Relaxed structures: Pna21 MgSiN2(010) on Cmcm Ta3N5(110)

2 cells of MgSiN2(010) on 1 of Ta3N5(110), with [100] along [1-10]; the film is strained by +4.1% and +3.3% in the plane and −2.5% along its normal. The learned potential PET-MAD placed the film on the substrate, for up to three pairs of terminations. DFT then relaxed up to 6 Å on each side of the interface, with the rest of the substrate held and the rest of the film rigid, and the same atoms of each slab alone.

The interface (24 Mg, 118 N, 24 Si and 42 Ta atoms), relaxed in r2SCAN+rVV10:
208
Lattice="5.4743 0 0 0 10.272 0 0 0 56" pbc="T T F"
N 0.017 5.902 6.571
N 0.022 9.509 6.574
N 0.725 2.568 6.875
Ta 0.86 7.705 7.107
Ta 1.366 0.642 7.293
Ta 1.364 4.5 7.292
N 2.422 6.398 7.414
N 2.427 9.009 7.41
N 3.302 1.212 7.774
N 3.303 3.927 7.769
Ta 4.069 5.758 8.051
Ta 4.071 9.65 8.052
Ta 4.644 2.568 8.327
N 5.16 7.705 8.599
N 0.367 0.751 8.861
N 0.366 4.384 8.86
N 3.914 5.898 10.165
N 3.913 9.512 10.165
N 4.569 2.568 10.421
Ta 4.955 7.702 10.625
Ta 0.092 0.607 10.853
Ta 0.092 4.526 10.853
N 0.919 6.36 11.206
N 0.922 9.046 11.206
N 1.83 1.224 11.473
N 1.83 3.912 11.473
Ta 2.659 5.753 11.787
Ta 2.659 9.655 11.787
Ta 3.265 2.568 12.016
N 3.649 7.704 12.161
N 4.333 0.757 12.42
N 4.333 4.379 12.42
N 2.53 5.893 13.809
N 2.53 9.515 13.809
N 3.214 2.568 14.067
Ta 3.597 7.704 14.212
Ta 4.203 0.617 14.442
Ta 4.203 4.519 14.442
N 5.033 6.36 14.755
N 5.033 9.048 14.755
N 0.459 1.224 15.096
N 0.459 3.912 15.096
Ta 1.289 5.753 15.41
Ta 1.289 9.655 15.41
Ta 1.895 2.568 15.639
N 2.278 7.704 15.784
N 2.962 0.757 16.043
N 2.962 4.379 16.043
N 1.159 5.893 17.432
N 1.159 9.515 17.432
N 1.843 2.568 17.691
Ta 2.226 7.704 17.836
Ta 2.832 0.617 18.065
Ta 2.832 4.519 18.065
N 3.662 6.36 18.379
N 3.662 9.048 18.379
N 4.563 1.224 18.72
N 4.563 3.912 18.72
Ta 5.392 5.753 19.034
Ta 5.392 9.655 19.034
Ta 0.524 2.568 19.263
N 0.907 7.704 19.408
N 1.591 0.757 19.666
N 1.591 4.379 19.666
N 5.263 5.893 21.055
N 5.263 9.515 21.055
N 0.472 2.568 21.314
Ta 0.856 7.704 21.459
Ta 1.462 0.617 21.688
Ta 1.462 4.519 21.688
N 2.291 6.36 22.002
N 2.291 9.048 22.002
N 3.192 1.224 22.343
N 3.192 3.912 22.343
Ta 4.021 5.753 22.657
Ta 4.021 9.655 22.657
Ta 4.627 2.568 22.886
N 5.011 7.704 23.031
N 0.221 0.757 23.29
N 0.221 4.379 23.29
N 3.892 5.893 24.679
N 3.892 9.515 24.679
N 4.576 2.568 24.938
Ta 4.959 7.704 25.083
Ta 0.091 0.617 25.312
Ta 0.091 4.519 25.312
N 0.913 6.357 25.622
N 0.919 9.052 25.624
N 1.83 1.231 25.935
N 1.819 3.901 25.953
Ta 2.639 5.729 26.273
Ta 2.648 9.671 26.271
Ta 3.28 2.552 26.487
N 3.614 7.722 26.66
N 4.345 0.778 26.941
N 4.316 4.348 26.897
N 2.509 5.858 28.259
N 2.467 9.6 28.281
N 3.18 2.531 28.586
Ta 3.443 7.684 28.678
Ta 4.249 4.546 28.916
Ta 4.173 0.603 29.01
N 4.938 9.056 29.195
N 4.933 6.371 29.294
N 0.502 3.857 29.479
Ta 1.211 9.579 29.838
N 0.354 1.303 29.869
Ta 1.24 5.768 29.889
Ta 2.014 2.588 30.121
N 1.902 7.709 30.054
N 3.005 4.464 30.489
N 2.949 0.583 30.662
N 1.047 5.523 31.893
N 0.915 9.791 32.001
Mg 0.187 1.522 32.055
Si 2.506 4.642 32.141
Mg 1.079 7.604 32.212
Si 2.655 9.86 32.182
N 2.298 2.853 32.276
N 3.123 8.246 32.398
N 3.404 5.416 33.376
N 3.34 0.429 33.492
Mg 5.339 4.756 33.471
Si 3.238 2.142 33.636
Si 3.552 7.187 33.628
N 4.973 2.598 33.746
Mg 5.115 9.58 33.658
N 5.243 7.546 33.893
N 2.276 2.573 35.019
N 2.458 7.567 35.023
Si 0.565 2.076 35.138
Mg 2.56 4.704 35.2
Si 0.75 7.118 35.241
Mg 2.48 9.775 35.197
N 0.526 0.3 35.316
N 0.605 5.374 35.376
N 5.421 2.833 36.574
N 0.058 7.993 36.593
Mg 3.485 2.085 36.724
Si 5.389 9.751 36.748
Si 5.384 4.585 36.755
Mg 3.582 7.219 36.753
N 3.67 5.063 36.932
N 3.67 10.199 36.932
N 0.932 5.063 38.139
N 0.932 10.199 38.139
Mg 0.797 2.087 38.342
Si 2.652 4.603 38.317
Mg 0.797 7.223 38.342
Si 2.652 9.739 38.317
N 2.754 2.852 38.5
N 2.754 7.988 38.5
N 3.313 0.28 39.712
N 3.313 5.416 39.712
Si 3.405 2.034 39.896
Mg 5.26 4.652 39.878
Si 3.405 7.17 39.896
Mg 5.26 9.788 39.878
N 5.118 2.488 40.08
N 5.118 7.624 40.08
N 2.382 2.491 41.277
N 2.382 7.627 41.277
Si 0.668 2.033 41.462
Mg 2.523 4.653 41.479
Si 0.668 7.169 41.462
Mg 2.523 9.789 41.479
N 0.575 0.28 41.643
N 0.575 5.416 41.643
N 0.017 2.851 42.858
N 0.017 7.987 42.858
Mg 3.534 2.087 43.016
Si 5.389 4.604 43.039
Mg 3.534 7.223 43.016
Si 5.389 9.74 43.039
N 3.67 5.063 43.217
N 3.67 10.199 43.217
N 0.932 5.063 44.424
N 0.932 10.199 44.424
Mg 0.797 2.087 44.627
Si 2.652 4.603 44.601
Mg 0.797 7.223 44.627
Si 2.652 9.739 44.601
N 2.746 2.853 44.783
N 2.746 7.989 44.783
N 3.295 0.28 46.001
N 3.295 5.416 46.001
Mg 5.25 4.667 46.111
Mg 5.25 9.803 46.111
Si 3.397 2.033 46.18
Si 3.397 7.169 46.18
N 5.12 2.49 46.342
N 5.12 7.626 46.342
N 2.379 2.5 47.569
N 2.379 7.636 47.569
Si 0.67 2.066 47.743
Si 0.67 7.202 47.743
Mg 2.476 4.647 47.831
Mg 2.476 9.783 47.831
N 0.592 0.309 47.93
N 0.592 5.445 47.93
Si 5.077 4.545 48.987
Si 5.077 9.681 48.987
N 5.432 2.908 49.075
N 5.432 8.044 49.075
Mg 3.578 2.01 49.279
Mg 3.578 7.146 49.279
N 3.627 0 49.45
N 3.627 5.136 49.45

The strained slab of Pna21 MgSiN2(010) alone (24 Mg, 48 N and 24 Si atoms), relaxed in r2SCAN+rVV10:
96
Lattice="5.4743 0 0 0 10.272 0 0 0 30.72" pbc="T T F"
N 0.866 5.135 6.593
N 0.866 10.271 6.592
Mg 0.807 2.013 6.752
Mg 0.807 7.149 6.752
N 2.669 2.903 6.96
N 2.669 8.039 6.96
Si 2.317 4.54 7.053
Si 2.317 9.677 7.053
N 3.312 0.308 8.104
N 3.312 5.444 8.104
Mg 5.194 4.644 8.206
Mg 5.194 9.78 8.206
Si 3.386 2.065 8.292
Si 3.386 7.201 8.292
N 5.095 2.504 8.468
N 5.095 7.641 8.468
N 2.362 2.486 9.694
N 2.362 7.622 9.694
Si 0.639 2.032 9.854
Mg 2.491 4.665 9.921
Si 0.639 7.168 9.854
Mg 2.491 9.801 9.921
N 0.534 0.277 10.03
N 0.534 5.413 10.03
N 5.461 2.846 11.254
N 5.461 7.983 11.254
Mg 3.518 2.082 11.42
Si 5.365 4.601 11.43
Mg 3.518 7.218 11.42
Si 5.365 9.737 11.43
N 3.648 5.061 11.615
N 3.648 10.197 11.615
N 0.911 5.061 12.822
N 0.911 10.197 12.822
Mg 0.775 2.084 13.025
Si 2.63 4.601 13
Mg 0.775 7.22 13.025
Si 2.63 9.737 13
N 2.732 2.849 13.183
N 2.732 7.985 13.183
N 3.291 0.278 14.395
N 3.291 5.414 14.395
Si 3.383 2.031 14.579
Mg 5.238 4.65 14.561
Si 3.383 7.167 14.579
Mg 5.238 9.786 14.561
N 5.097 2.486 14.763
N 5.097 7.622 14.763
N 2.36 2.489 15.96
N 2.36 7.625 15.96
Si 0.646 2.031 16.145
Si 0.646 7.167 16.145
Mg 2.501 4.651 16.162
Mg 2.501 9.787 16.162
N 0.554 0.278 16.326
N 0.554 5.414 16.326
N 5.47 2.849 17.541
N 5.47 7.985 17.541
Mg 3.513 2.085 17.699
Si 5.367 4.601 17.722
Mg 3.513 7.221 17.699
Si 5.367 9.738 17.722
N 3.648 5.061 17.9
N 3.648 10.197 17.9
N 0.911 5.061 19.107
N 0.911 10.197 19.107
Mg 0.775 2.084 19.31
Si 2.63 4.601 19.284
Mg 0.775 7.22 19.31
Si 2.63 9.737 19.284
N 2.724 2.85 19.467
N 2.724 7.987 19.467
N 3.274 0.278 20.684
N 3.274 5.414 20.684
Mg 5.229 4.665 20.794
Mg 5.229 9.801 20.794
Si 3.375 2.031 20.863
Si 3.375 7.167 20.863
N 5.099 2.488 21.026
N 5.099 7.624 21.026
N 2.357 2.498 22.252
N 2.357 7.634 22.252
Si 0.649 2.063 22.426
Si 0.649 7.2 22.426
Mg 2.454 4.644 22.514
Mg 2.454 9.781 22.514
N 0.57 0.307 22.613
N 0.57 5.443 22.613
Si 5.055 4.543 23.67
Si 5.055 9.679 23.67
N 5.41 2.906 23.758
N 5.41 8.042 23.758
Mg 3.556 2.008 23.962
Mg 3.556 7.144 23.962
N 3.605 5.134 24.133
N 3.605 10.27 24.133

The interface (24 Mg, 118 N, 24 Si and 42 Ta atoms), relaxed in r2SCAN+rVV10:
208
Lattice="5.4743 0 0 0 10.272 0 0 0 56" pbc="T T F"
N 0.017 5.902 6.532
N 0.022 9.509 6.534
N 0.725 2.568 6.836
Ta 0.86 7.705 7.068
Ta 1.366 0.642 7.253
Ta 1.364 4.5 7.253
N 2.422 6.398 7.375
N 2.427 9.009 7.371
N 3.302 1.212 7.735
N 3.303 3.927 7.73
Ta 4.069 5.758 8.011
Ta 4.071 9.65 8.013
Ta 4.644 2.568 8.288
N 5.16 7.705 8.559
N 0.367 0.751 8.822
N 0.366 4.384 8.821
N 3.914 5.898 10.126
N 3.913 9.512 10.126
N 4.569 2.568 10.382
Ta 4.955 7.702 10.585
Ta 0.092 0.607 10.813
Ta 0.092 4.526 10.813
N 0.919 6.36 11.166
N 0.922 9.046 11.167
N 1.83 1.224 11.434
N 1.83 3.912 11.434
Ta 2.659 5.753 11.747
Ta 2.659 9.655 11.747
Ta 3.265 2.568 11.977
N 3.649 7.704 12.122
N 4.333 0.757 12.38
N 4.333 4.379 12.38
N 2.53 5.893 13.769
N 2.53 9.515 13.769
N 3.214 2.568 14.028
Ta 3.597 7.704 14.173
Ta 4.203 0.617 14.402
Ta 4.203 4.519 14.402
N 5.033 6.36 14.716
N 5.033 9.048 14.716
N 0.459 1.224 15.057
N 0.459 3.912 15.057
Ta 1.289 5.753 15.371
Ta 1.289 9.655 15.371
Ta 1.895 2.568 15.6
N 2.278 7.704 15.745
N 2.962 0.757 16.004
N 2.962 4.379 16.004
N 1.159 5.893 17.393
N 1.159 9.515 17.393
N 1.843 2.568 17.651
Ta 2.226 7.704 17.797
Ta 2.832 0.617 18.026
Ta 2.832 4.519 18.026
N 3.662 6.36 18.34
N 3.662 9.048 18.34
N 4.563 1.224 18.68
N 4.563 3.912 18.68
Ta 5.392 5.753 18.994
Ta 5.392 9.655 18.994
Ta 0.524 2.568 19.224
N 0.907 7.704 19.369
N 1.591 0.757 19.627
N 1.591 4.379 19.627
N 5.263 5.893 21.016
N 5.263 9.515 21.016
N 0.472 2.568 21.275
Ta 0.856 7.704 21.42
Ta 1.462 0.617 21.649
Ta 1.462 4.519 21.649
N 2.291 6.36 21.963
N 2.291 9.048 21.963
N 3.192 1.224 22.304
N 3.192 3.912 22.304
Ta 4.021 5.753 22.618
Ta 4.021 9.655 22.618
Ta 4.627 2.568 22.847
N 5.011 7.704 22.992
N 0.221 0.757 23.251
N 0.221 4.379 23.251
N 3.892 5.893 24.64
N 3.892 9.515 24.64
N 4.576 2.568 24.898
Ta 4.959 7.704 25.043
Ta 0.091 0.617 25.273
Ta 0.091 4.519 25.273
N 0.933 6.357 25.581
N 0.932 9.051 25.57
N 1.807 1.216 25.942
N 1.814 3.922 25.934
Ta 2.646 5.741 26.281
Ta 2.638 9.659 26.31
Ta 3.242 2.555 26.392
N 3.74 7.72 26.672
N 4.295 0.726 26.849
N 4.304 4.39 26.852
N 2.489 6.006 28.314
N 2.425 9.403 28.323
N 3.19 2.564 28.384
Ta 3.615 7.677 28.618
Ta 4.274 0.614 28.89
Ta 4.223 4.591 28.882
N 5.045 6.364 29.171
N 0.505 1.302 29.329
N 4.903 9.103 29.458
N 0.415 3.875 29.577
Ta 2.061 2.5 29.87
Ta 1.283 5.602 30.048
Ta 1.288 9.655 30.051
N 2.976 0.821 30.484
N 2.964 4.303 30.457
N 1.615 7.791 30.665
N 0.737 5.549 31.936
Mg 4.162 9.741 31.926
N 0.7 0.139 31.963
Mg 4.352 4.566 32.046
Si 0.745 7.275 32.187
N 4.586 7.765 32.393
Si 0.545 1.733 32.453
N 4.583 2.539 32.478
N 1.772 2.502 33.357
N 1.808 7.653 33.519
Mg 1.592 4.688 33.597
Si 3.526 7.197 33.641
Si 3.456 1.997 33.674
Mg 1.583 9.701 33.724
N 3.506 0.259 33.828
N 3.553 5.417 33.799
N 4.012 2.843 35.1
N 4.117 7.976 35.104
Si 4.166 4.606 35.218
Mg 0.58 7.197 35.216
Si 4.189 9.727 35.231
Mg 0.516 2.143 35.262
N 0.432 5.025 35.388
N 0.423 10.242 35.412
N 3.158 5.086 36.606
N 3.16 10.205 36.612
Si 1.448 4.615 36.791
Mg 3.296 7.233 36.83
Si 1.445 9.752 36.795
Mg 3.275 2.072 36.85
N 1.343 2.863 36.979
N 1.343 7.999 36.979
N 0.784 0.292 38.191
N 0.784 5.428 38.191
Si 0.693 2.045 38.375
Mg 4.312 4.663 38.357
Si 0.693 7.181 38.375
Mg 4.312 9.799 38.357
N 4.453 2.5 38.56
N 4.453 7.636 38.56
N 1.715 2.502 39.757
N 1.715 7.638 39.757
Si 3.429 2.045 39.941
Si 3.429 7.181 39.941
Mg 1.574 4.665 39.959
Mg 1.574 9.8 39.959
N 3.522 0.291 40.122
N 3.522 5.427 40.122
N 4.08 2.863 41.337
N 4.08 7.999 41.337
Mg 0.562 2.099 41.495
Si 4.182 4.615 41.518
Mg 0.562 7.235 41.495
Si 4.182 9.751 41.518
N 0.427 5.075 41.696
N 0.427 10.211 41.696
N 3.165 5.074 42.903
N 3.165 10.21 42.903
Mg 3.3 2.098 43.106
Si 1.445 4.615 43.081
Mg 3.3 7.234 43.106
Si 1.445 9.751 43.081
N 1.343 2.863 43.264
N 1.343 7.999 43.264
N 0.784 0.292 44.476
N 0.784 5.428 44.476
Mg 4.312 4.663 44.642
Mg 4.312 9.799 44.642
Si 0.693 2.045 44.66
Si 0.693 7.181 44.66
N 4.452 2.507 44.846
N 4.452 7.643 44.846
N 1.708 2.496 46.047
N 1.708 7.632 46.047
Si 3.429 2.041 46.225
Mg 1.585 4.669 46.208
Si 3.429 7.177 46.225
Mg 1.585 9.805 46.208
N 3.546 0.284 46.389
N 3.546 5.42 46.389
N 4.075 2.851 47.638
N 4.075 7.987 47.638
Mg 0.529 2.057 47.835
Si 4.164 4.604 47.819
Mg 0.529 7.193 47.835
Si 4.164 9.74 47.819
N 0.396 5.094 48.014
N 0.396 10.23 48.014
Si 1.573 4.382 49.061
N 3.098 5.126 49.101
Si 1.573 9.518 49.061
N 3.098 10.262 49.101
Mg 3.155 2.013 49.34
Mg 3.155 7.149 49.34
N 1.359 2.831 49.509
N 1.359 7.967 49.509

The strained slab of Pna21 MgSiN2(010) alone (24 Mg, 48 N and 24 Si atoms), relaxed in r2SCAN+rVV10:
96
Lattice="5.4743 0 0 0 10.272 0 0 0 30.72" pbc="T T F"
N 0.765 0.261 6.569
N 0.765 5.397 6.569
Mg 4.441 4.581 6.746
Mg 4.441 9.717 6.746
Si 0.558 1.812 7.024
N 4.508 2.558 6.993
Si 0.558 6.948 7.024
N 4.508 7.694 6.993
N 1.74 2.525 8.069
N 1.74 7.661 8.069
Mg 1.6 4.623 8.241
Mg 1.6 9.759 8.241
Si 3.443 2.032 8.274
Si 3.443 7.168 8.274
N 3.528 0.278 8.451
N 3.528 5.414 8.451
N 4.06 2.847 9.705
N 4.06 7.983 9.705
Mg 0.547 2.098 9.875
Si 4.178 4.605 9.861
Mg 0.547 7.234 9.875
Si 4.178 9.741 9.861
N 0.427 5.063 10.037
N 0.427 10.199 10.037
N 3.16 5.077 11.244
N 3.16 10.213 11.244
Si 1.446 4.616 11.421
Si 1.446 9.752 11.421
Mg 3.29 2.088 11.462
Mg 3.29 7.224 11.462
N 1.345 2.862 11.61
N 1.345 7.999 11.61
N 0.787 0.291 12.822
N 0.787 5.428 12.822
Si 0.695 2.045 13.006
Mg 4.314 4.663 12.988
Si 0.695 7.181 13.006
Mg 4.314 9.799 12.988
N 4.456 2.499 13.19
N 4.456 7.635 13.19
N 1.718 2.502 14.387
N 1.718 7.638 14.387
Si 3.432 2.044 14.572
Mg 1.577 4.664 14.589
Si 3.432 7.18 14.572
Mg 1.577 9.8 14.589
N 3.524 0.291 14.753
N 3.524 5.427 14.753
N 4.083 2.862 15.968
N 4.083 7.998 15.968
Mg 0.565 2.099 16.125
Si 4.185 4.615 16.149
Mg 0.565 7.235 16.125
Si 4.185 9.751 16.149
N 0.43 5.074 16.327
N 0.43 10.21 16.327
N 3.167 5.074 17.534
N 3.167 10.21 17.534
Mg 3.303 2.098 17.736
Si 1.448 4.614 17.711
Mg 3.303 7.234 17.736
Si 1.448 9.75 17.711
N 1.345 2.862 17.895
N 1.345 7.999 17.895
N 0.787 0.291 19.106
N 0.787 5.428 19.106
Si 0.695 2.045 19.291
Mg 4.314 4.663 19.272
Si 0.695 7.181 19.291
Mg 4.314 9.799 19.272
N 4.454 2.506 19.477
N 4.454 7.643 19.477
N 1.711 2.495 20.677
N 1.711 7.631 20.677
Mg 1.587 4.668 20.838
Mg 1.587 9.804 20.838
Si 3.432 2.041 20.856
Si 3.432 7.177 20.856
N 3.548 0.284 21.02
N 3.548 5.42 21.02
N 4.078 2.851 22.268
N 4.078 7.987 22.268
Si 4.166 4.604 22.45
Si 4.166 9.74 22.45
Mg 0.532 2.057 22.466
Mg 0.532 7.193 22.466
N 0.398 5.094 22.645
N 0.398 10.23 22.645
Si 1.576 4.382 23.691
N 3.1 5.125 23.731
Si 1.576 9.518 23.691
N 3.1 10.262 23.731
Mg 3.157 2.013 23.97
Mg 3.157 7.149 23.97
N 1.362 2.831 24.14
N 1.362 7.967 24.14
